Relaxed structures: P-1 Fe3Al2Si3(001) on R-3m KDyS2(0001)

3 cells of Fe3Al2Si3(001) on 6 of KDyS2(0001), with [110] along [1-100]; the film is strained by +1.9% and −2.0% in the plane and +0.2% along its normal. The learned potential PET-MAD placed the film on the substrate, for up to three pairs of terminations. DFT then relaxed up to 6 Å on each side of the interface, with the rest of the substrate held and the rest of the film rigid, and the same atoms of each slab alone.

The interface (48 Al, 18 Dy, 72 Fe, 18 K, 36 S and 72 Si atoms), relaxed in r2SCAN+rVV10:
264
Lattice="-6.0276 -3.48 0 6.0276 -10.44 0 0 0 64" pbc="T T F"
K 1.983 -10.456 6.824
K -0.026 -6.976 6.824
K -2.035 -3.496 6.824
S 0.004 -11.596 8.703
S -2.005 -8.116 8.703
S 2.001 -8.123 8.666
S -4.014 -4.636 8.703
S -0.008 -4.644 8.666
S -2.017 -1.163 8.666
Dy 4.033 -9.274 10.147
Dy 2.023 -5.794 10.147
Dy 0.014 -2.314 10.147
Dy -0.021 -9.291 10.193
Dy -2.03 -5.811 10.193
Dy -4.04 -2.331 10.193
S 2.024 -10.43 11.662
S 6.012 -10.448 11.664
S 4.002 -6.968 11.664
S 0.014 -6.95 11.662
S -1.995 -3.47 11.662
S 1.993 -3.488 11.664
K 0 -11.6 13.795
K -2.009 -8.12 13.795
K 2.009 -8.12 13.795
K -4.018 -4.64 13.795
K 0 -4.64 13.795
K -2.009 -1.16 13.795
S 0 -9.28 15.95
S 4.018 -9.28 15.95
S -2.009 -5.8 15.95
S 2.009 -5.8 15.95
S -4.018 -2.32 15.95
S 0 -2.32 15.95
Dy 2.009 -10.44 17.432
Dy 0 -6.96 17.432
Dy 4.018 -6.96 17.432
Dy -2.009 -3.48 17.432
Dy 2.009 -3.48 17.432
Dy 0 0 17.432
S 0 -11.6 18.914
S -2.009 -8.12 18.914
S 2.009 -8.12 18.914
S -4.018 -4.64 18.914
S 0 -4.64 18.914
S -2.009 -1.16 18.914
K 0 -9.28 21.069
K 4.018 -9.28 21.069
K -2.009 -5.8 21.069
K 2.009 -5.8 21.069
K -4.018 -2.32 21.069
K 0 -2.32 21.069
S -3.993 -6.933 23.148
S 0.062 -6.956 23.205
S -2.024 -3.415 23.201
S -1.956 -10.477 23.301
S 5.943 -10.357 23.326
S 2.043 -10.398 23.384
Dy -4.033 -4.645 24.642
Dy -1.974 -8.053 24.712
Dy 0.017 -4.607 24.673
Dy 0.039 -11.534 24.834
Dy 2.014 -8.021 24.792
Dy -2.008 -1.235 24.814
S -2.006 -5.737 26.148
S 2.08 -5.672 26.077
S -0.002 -2.352 26.105
S 0.012 -9.165 26.222
S -4.015 -2.4 26.212
S 4.031 -9.107 26.818
K 0.321 -6.58 28.071
K -4.35 -4.899 28.242
K 1.487 -10.775 28.253
Al 4.144 -8.648 29.177
Al -1.836 -2.802 29.805
Al -2.11 -7.49 29.935
Fe 4.035 -10.921 30.23
Fe -2.052 -9.871 30.224
Fe -2.029 -5.151 30.313
Si -0.104 -13.292 30.639
Si -0.082 -8.734 30.678
Si 0.006 -4.125 30.697
Fe 0.021 -10.963 31.344
Fe -0.007 -6.344 31.406
Fe 0.043 -1.66 31.375
Al 2.373 -9.851 31.482
Al 2.317 -5.414 31.6
Al -3.676 -4.066 31.584
Si 3.907 -7.628 32.106
Si -2.157 -6.397 32.218
Si -2.13 -1.739 32.153
Fe 4.784 -9.941 32.653
Fe -1.259 -8.759 32.656
Fe -1.255 -4.132 32.666
Si 0.884 -12.219 32.941
Si 0.864 -7.581 32.986
Si 0.898 -2.934 32.951
Si 0.526 -9.906 33.376
Si 0.505 -5.248 33.435
Si -5.506 -4.097 33.415
Fe 2.627 -8.699 33.769
Fe -3.419 -7.548 33.805
Fe -3.404 -2.879 33.794
Si 3.492 -6.387 34.236
Si 3.487 -10.999 34.258
Si -2.539 -5.179 34.284
Al 5.027 -8.724 34.747
Al -1.001 -2.915 34.749
Al -1.019 -7.573 34.758
Fe 1.35 -11.131 35.019
Fe 1.355 -6.501 35.031
Fe -4.675 -5.331 35.033
Si 1.531 -8.734 35.819
Si 1.531 -4.094 35.819
Si -4.497 -2.934 35.819
Fe 3.441 -7.515 36.221
Fe -2.587 -6.356 36.221
Fe -2.587 -1.716 36.221
Al -0.414 -10.11 36.299
Al -0.414 -5.47 36.299
Al -0.414 -0.83 36.299
Al 3.656 -9.837 36.917
Al -2.372 -8.677 36.917
Al -2.372 -4.037 36.917
Fe -0.202 -12.43 36.99
Fe -0.202 -7.79 36.99
Fe -0.202 -3.15 36.99
Si 1.71 -11.215 37.392
Si 1.71 -6.575 37.392
Si -4.318 -5.415 37.392
Fe 1.887 -8.816 38.192
Fe 1.887 -4.175 38.192
Fe -4.14 -3.015 38.192
Al 4.261 -7.731 38.463
Al -1.766 -6.571 38.463
Al -1.766 -1.931 38.463
Si 5.774 -10.105 38.97
Si -0.253 -8.945 38.97
Si -0.253 -4.305 38.97
Fe 0.622 -11.259 39.421
Fe 0.622 -6.619 39.421
Fe 0.622 -1.979 39.421
Si 2.772 -10.045 39.793
Si 2.772 -5.405 39.793
Si -3.256 -4.245 39.793
Si 2.359 -12.382 40.23
Si 2.359 -7.742 40.23
Si -3.668 -6.582 40.23
Fe 4.511 -11.161 40.602
Fe -1.516 -10.001 40.602
Fe -1.516 -5.361 40.602
Si -0.641 -12.307 41.057
Si -0.641 -7.667 41.057
Si -0.641 -3.027 41.057
Al 0.871 -10.043 41.56
Al 0.871 -5.402 41.56
Al -5.156 -4.242 41.56
Fe 3.246 -8.96 41.835
Fe -2.781 -7.8 41.835
Fe -2.781 -3.16 41.835
Si 3.423 -11.203 42.631
Si 3.423 -6.563 42.631
Si -2.605 -5.403 42.631
Fe 5.333 -9.985 43.032
Fe -0.695 -8.825 43.032
Fe -0.695 -4.185 43.032
Al 1.478 -12.579 43.111
Al 1.478 -7.939 43.111
Al 1.478 -3.299 43.111
Al -0.48 -11.146 43.728
Al -0.48 -6.506 43.728
Al -0.48 -1.866 43.728
Fe 1.69 -10.26 43.802
Fe 1.69 -5.62 43.802
Fe -4.338 -4.46 43.802
Si 3.602 -9.045 44.204
Si -2.426 -7.885 44.204
Si -2.426 -3.244 44.204
Fe 3.779 -11.285 45.004
Fe 3.779 -6.645 45.004
Fe -2.248 -5.485 45.004
Al 0.126 -13.681 45.275
Al 0.126 -9.041 45.275
Al 0.126 -4.401 45.275
Si 1.639 -11.414 45.782
Si 1.639 -6.774 45.782
Si -4.389 -5.614 45.782
Fe 2.514 -9.089 46.233
Fe 2.514 -4.449 46.233
Fe -3.514 -3.289 46.233
Si -1.363 -11.354 46.605
Si -1.363 -6.714 46.605
Si -1.363 -2.074 46.605
Si 4.251 -10.212 47.042
Si -1.776 -9.052 47.042
Si -1.776 -4.412 47.042
Fe 0.376 -12.47 47.414
Fe 0.376 -7.83 47.414
Fe 0.376 -3.19 47.414
Si 1.251 -10.137 47.869
Si 1.251 -5.497 47.869
Si -4.777 -4.337 47.869
Al 2.764 -7.872 48.372
Al -3.264 -6.712 48.372
Al -3.264 -2.072 48.372
Fe -0.889 -10.269 48.647
Fe -0.889 -5.629 48.647
Fe -0.889 -0.989 48.647
Si -0.713 -12.513 49.443
Si -0.713 -7.873 49.443
Si -0.713 -3.233 49.443
Fe 1.198 -11.295 49.844
Fe 1.198 -6.655 49.844
Fe -4.83 -5.495 49.844
Al 3.37 -10.409 49.923
Al -2.658 -9.249 49.923
Al -2.658 -4.609 49.923
Al 1.413 -8.976 50.54
Al 1.413 -4.336 50.54
Al -4.615 -3.176 50.54
Fe 3.582 -8.09 50.614
Fe -2.446 -6.93 50.614
Fe -2.446 -2.29 50.614
Si -0.534 -10.354 51.016
Si -0.534 -5.714 51.016
Si -0.534 -1.074 51.016
Fe -0.355 -12.591 51.811
Fe -0.354 -7.951 51.811
Fe -0.354 -3.311 51.811
Al 2.006 -11.519 52.086
Al 2.006 -6.879 52.086
Al -4.022 -5.719 52.086
Si 3.53 -9.263 52.557
Si -2.498 -8.103 52.557
Si -2.498 -3.463 52.557
Fe -1.612 -10.391 53.034
Fe -1.612 -5.751 53.034
Fe -1.612 -1.111 53.034
Si 0.511 -9.172 53.413
Si 0.511 -4.532 53.413
Si -5.516 -3.372 53.413
Si 0.114 -11.497 53.888
Si 0.114 -6.857 53.888
Si 0.114 -2.217 53.888
Fe 2.269 -10.311 54.172
Fe 2.269 -5.671 54.172
Fe -3.758 -4.511 54.172
Si 3.165 -8.028 54.647
Si -2.863 -6.868 54.647
Si -2.863 -2.228 54.647
Al 4.736 -10.23 55.289
Al -1.291 -9.07 55.289
Al -1.291 -4.43 55.289
Fe 0.999 -12.751 55.449
Fe 0.999 -8.111 55.449
Fe 0.999 -3.471 55.449
Si 1.017 -10.322 56.188
Si 1.017 -5.682 56.188
Si -5.01 -4.522 56.188
Fe 3.023 -9.273 56.528
Fe -3.004 -8.113 56.528
Fe -3.004 -3.473 56.528
Al 2.972 -11.602 56.979
Al 2.972 -6.962 56.979
Al -3.056 -5.802 56.979

The strained slab of P-1 Fe3Al2Si3(001) alone (48 Al, 72 Fe and 72 Si atoms), relaxed in r2SCAN+rVV10:
192
Lattice="-6.0276 -3.48 0 6.0276 -10.44 0 0 0 40.32" pbc="T T F"
Al 4.166 -8.54 6.552
Al -1.861 -7.38 6.552
Al -1.861 -2.74 6.552
Fe 4.02 -10.881 7.025
Fe -2.008 -9.721 7.025
Fe -2.008 -5.081 7.025
Si 0.017 -13.337 7.407
Si 0.017 -8.697 7.407
Si 0.017 -4.057 7.407
Fe 0.042 -10.914 8.117
Fe 0.042 -6.273 8.117
Fe 0.042 -1.633 8.117
Al 2.362 -9.843 8.306
Al 2.362 -5.203 8.306
Al -3.665 -4.043 8.306
Si 3.914 -7.505 8.917
Si -2.114 -6.345 8.917
Si -2.114 -1.705 8.917
Fe 4.805 -9.872 9.4
Fe -1.223 -8.712 9.4
Fe -1.223 -4.072 9.4
Si 0.917 -12.162 9.699
Si 0.917 -7.522 9.699
Si 0.917 -2.882 9.699
Si 0.539 -9.84 10.159
Si 0.539 -5.2 10.158
Si -5.488 -4.04 10.158
Fe 2.649 -8.636 10.543
Fe -3.378 -7.476 10.543
Fe -3.378 -2.836 10.543
Si 3.518 -10.935 11.008
Si 3.518 -6.295 11.008
Si -2.51 -5.136 11.008
Al -0.976 -12.142 11.494
Al -0.976 -7.502 11.494
Al -0.976 -2.862 11.494
Fe 1.381 -11.074 11.773
Fe 1.381 -6.434 11.773
Fe -4.647 -5.274 11.773
Si 1.562 -8.67 12.565
Si 1.562 -4.03 12.565
Si -4.466 -2.871 12.565
Al -0.383 -10.046 13.046
Fe 3.472 -7.452 12.967
Fe -2.555 -6.292 12.967
Al -0.383 -5.406 13.046
Fe -2.555 -1.652 12.967
Al -0.383 -0.766 13.046
Fe -0.171 -12.367 13.736
Al 3.687 -9.773 13.663
Al -2.34 -8.613 13.663
Fe -0.171 -7.727 13.736
Al -2.34 -3.973 13.663
Fe -0.171 -3.087 13.736
Si 1.741 -11.152 14.138
Si 1.741 -6.512 14.138
Si -4.287 -5.352 14.138
Fe 1.919 -8.752 14.938
Fe 1.919 -4.112 14.938
Fe -4.109 -2.952 14.938
Al 4.293 -7.668 15.21
Al -1.735 -6.508 15.21
Al -1.735 -1.868 15.21
Si -0.222 -13.521 15.716
Si -0.222 -8.881 15.716
Si -0.222 -4.241 15.716
Fe 0.653 -11.196 16.168
Fe 0.653 -6.556 16.168
Fe 0.653 -1.916 16.168
Si 2.803 -9.981 16.539
Si 2.803 -5.341 16.539
Si -3.224 -4.181 16.539
Si 2.391 -12.319 16.976
Si 2.391 -7.679 16.976
Si -3.637 -6.519 16.976
Fe 4.543 -11.097 17.348
Fe -1.485 -9.937 17.348
Fe -1.485 -5.297 17.348
Si -0.61 -12.244 17.804
Si -0.61 -7.604 17.804
Si -0.61 -2.964 17.804
Al 0.903 -9.979 18.306
Al 0.903 -5.339 18.306
Al -5.125 -4.179 18.306
Fe 3.278 -8.896 18.581
Fe -2.75 -7.736 18.581
Fe -2.75 -3.096 18.581
Si 3.454 -11.14 19.377
Si 3.454 -6.5 19.377
Si -2.573 -5.34 19.377
Fe 5.365 -9.922 19.779
Fe -0.663 -8.762 19.779
Fe -0.663 -4.122 19.779
Al 1.509 -12.516 19.858
Al 1.509 -7.876 19.858
Al 1.509 -3.236 19.858
Al -0.448 -11.083 20.475
Fe 1.721 -10.197 20.548
Al -0.448 -6.443 20.475
Fe 1.721 -5.557 20.548
Fe -4.306 -4.397 20.548
Al -0.448 -1.803 20.475
Si 3.633 -8.981 20.95
Si -2.394 -7.821 20.95
Si -2.394 -3.181 20.95
Fe 3.811 -11.222 21.75
Fe -2.217 -10.062 21.75
Fe -2.217 -5.422 21.75
Al 0.157 -13.618 22.021
Al 0.157 -8.978 22.021
Al 0.157 -4.338 22.021
Si 1.67 -11.351 22.528
Si 1.67 -6.711 22.528
Si -4.357 -5.551 22.528
Fe 2.545 -9.026 22.979
Fe -3.482 -7.866 22.979
Fe -3.482 -3.226 22.979
Si -1.332 -11.291 23.351
Si -1.332 -6.651 23.351
Si -1.332 -2.011 23.351
Si 4.283 -10.149 23.788
Si -1.745 -8.989 23.788
Si -1.745 -4.349 23.788
Fe 0.407 -12.407 24.16
Fe 0.407 -7.767 24.16
Fe 0.407 -3.127 24.16
Si 1.282 -10.074 24.616
Si 1.282 -5.434 24.616
Si -4.745 -4.274 24.616
Al 2.795 -7.809 25.118
Al -3.233 -6.649 25.118
Al -3.233 -2.009 25.118
Fe -0.858 -10.206 25.393
Fe -0.858 -5.566 25.393
Fe -0.858 -0.926 25.393
Si -0.681 -12.45 26.189
Si -0.681 -7.81 26.189
Si -0.681 -3.17 26.189
Fe 1.229 -11.232 26.59
Fe 1.229 -6.592 26.59
Fe -4.799 -5.432 26.59
Al 3.401 -10.346 26.669
Al -2.626 -9.186 26.669
Al -2.626 -4.546 26.669
Al 1.444 -8.913 27.286
Al 1.444 -4.273 27.286
Al -4.583 -3.113 27.286
Fe 3.613 -8.027 27.36
Fe -2.414 -6.867 27.36
Fe -2.414 -2.227 27.36
Si -0.502 -10.291 27.762
Si -0.502 -5.651 27.762
Si -0.502 -1.011 27.762
Fe -0.323 -12.527 28.558
Fe -0.323 -7.887 28.558
Fe -0.323 -3.248 28.558
Al 2.037 -11.456 28.832
Al 2.037 -6.816 28.832
Al -3.991 -5.656 28.832
Si 3.561 -9.2 29.303
Si -2.466 -8.04 29.303
Si -2.466 -3.4 29.303
Fe -1.58 -10.328 29.78
Fe -1.58 -5.688 29.78
Fe -1.58 -1.048 29.78
Si 0.543 -9.109 30.159
Si 0.543 -4.469 30.159
Si -5.485 -3.309 30.159
Si 0.145 -11.434 30.634
Si 0.145 -6.794 30.634
Si 0.145 -2.154 30.634
Fe 2.3 -10.248 30.919
Fe 2.3 -5.608 30.919
Fe -3.727 -4.448 30.919
Si 3.196 -7.965 31.393
Si -2.831 -6.805 31.393
Si -2.831 -2.165 31.393
Al 4.768 -10.166 32.036
Al -1.26 -9.006 32.036
Al -1.26 -4.366 32.036
Fe 1.03 -12.688 32.195
Fe 1.03 -8.048 32.195
Fe 1.03 -3.408 32.195
Si 1.049 -10.259 32.934
Si 1.049 -5.619 32.934
Si -4.979 -4.459 32.934
Fe 3.055 -9.209 33.274
Fe -2.973 -8.049 33.274
Fe -2.973 -3.409 33.274
Al 3.003 -11.539 33.725
Al 3.003 -6.899 33.725
Al -3.025 -5.739 33.725
